Relaxed surfaces of Pd3AuBi6Sb2 (R-3)

Miller indices refer to the conventional cell with roughly a = 9.5 Å, c = 12.1 Å. A slab's termination, or an adsorbate's site, needn't be the most stable one. Unless it was free, the lattice is the bulk crystal's, which may come from another functional.

A (10-11) slab (2 Au, 12 Bi, 6 Pd and 4 Sb atoms), relaxed in RPBE with the first 12 atoms held:
24
Lattice="6.8893 0 0 -0.2835 6.8834 0 0 0 26.594" pbc="T T F"
Bi 2.116 1.211 10.535
Bi 0.273 4.79 10.602
Pd 6.464 0.408 11.51
Au 2.878 3.85 11.51
Bi 5.482 2.909 12.418
Bi 3.64 6.488 12.486
Bi 1.831 3.044 14.108
Sb 0.056 6.558 14.113
Pd 2.878 0.544 14.949
Pd 6.181 3.986 14.949
Sb 5.416 1.414 15.785
Bi 3.641 4.928 15.791
Bi 1.882 2.031 7.297
Sb 0.397 5.539 7.545
Pd 6.43 3.086 8.385
Pd 2.785 6.586 8.364
Bi 3.804 4.027 8.727
Sb 5.641 0.56 8.869
Bi 1.877 0.619 17.562
Bi -0.039 4.196 17.699
Pd 5.786 6.785 17.916
Au 2.63 3.248 18.242
Bi 5.057 2.148 19.244
Bi 3.565 5.731 19.244

A (10-11) slab with H added as an adsorbate (2 Au, 12 Bi, 1 H, 6 Pd and 4 Sb atoms), relaxed in RPBE with the first 12 atoms held:
25
Lattice="6.8893 0 0 -0.2835 6.8834 0 0 0 26.594" pbc="T T F"
Bi 1.882 2.031 6.047
Sb 0.397 5.539 6.295
Pd 6.43 3.086 7.135
Pd 2.785 6.586 7.114
Bi 3.804 4.027 7.477
Sb 5.641 0.56 7.619
Bi 2.116 1.211 9.285
Bi 0.273 4.79 9.352
Pd 6.464 0.408 10.26
Au 2.878 3.85 10.26
Bi 5.482 2.909 11.168
Bi 3.64 6.488 11.236
Sb 0.006 6.668 12.827
Bi 1.952 3.269 12.964
Pd 2.789 0.664 13.601
Pd 6.238 4.062 13.645
Sb 5.329 1.55 14.383
Bi 3.827 5.27 14.7
Bi 1.739 0.96 16.219
Bi -0.052 4.444 16.375
Pd 5.913 0.166 16.755
Au 2.606 3.563 17.015
Bi 5.028 2.512 18.048
Bi 3.295 6.141 18.071
H 6.039 6.42 18.176

A (10-11) slab (2 Au, 12 Bi, 6 Pd and 4 Sb atoms), relaxed in RPBE with the first 12 atoms held:
24
Lattice="6.8893 0 0 -0.2835 6.8834 0 0 0 26.594" pbc="T T F"
Bi 1.882 2.031 6.047
Sb 0.397 5.539 6.295
Pd 6.43 3.086 7.135
Pd 2.785 6.586 7.114
Bi 3.804 4.027 7.477
Sb 5.641 0.56 7.619
Bi 2.116 1.211 9.285
Bi 0.273 4.79 9.352
Pd 6.464 0.408 10.26
Au 2.878 3.85 10.26
Bi 5.482 2.909 11.168
Bi 3.64 6.488 11.236
Sb 0 6.634 12.835
Bi 1.879 3.152 12.917
Pd 2.793 0.588 13.621
Pd 6.233 4.052 13.7
Sb 5.313 1.544 14.36
Bi 3.754 5.127 14.623
Bi 1.788 0.709 16.248
Bi -0.031 4.277 16.458
Pd 5.68 6.84 16.486
Au 2.62 3.308 16.98
Bi 5.048 2.176 17.917
Bi 3.484 5.835 17.955
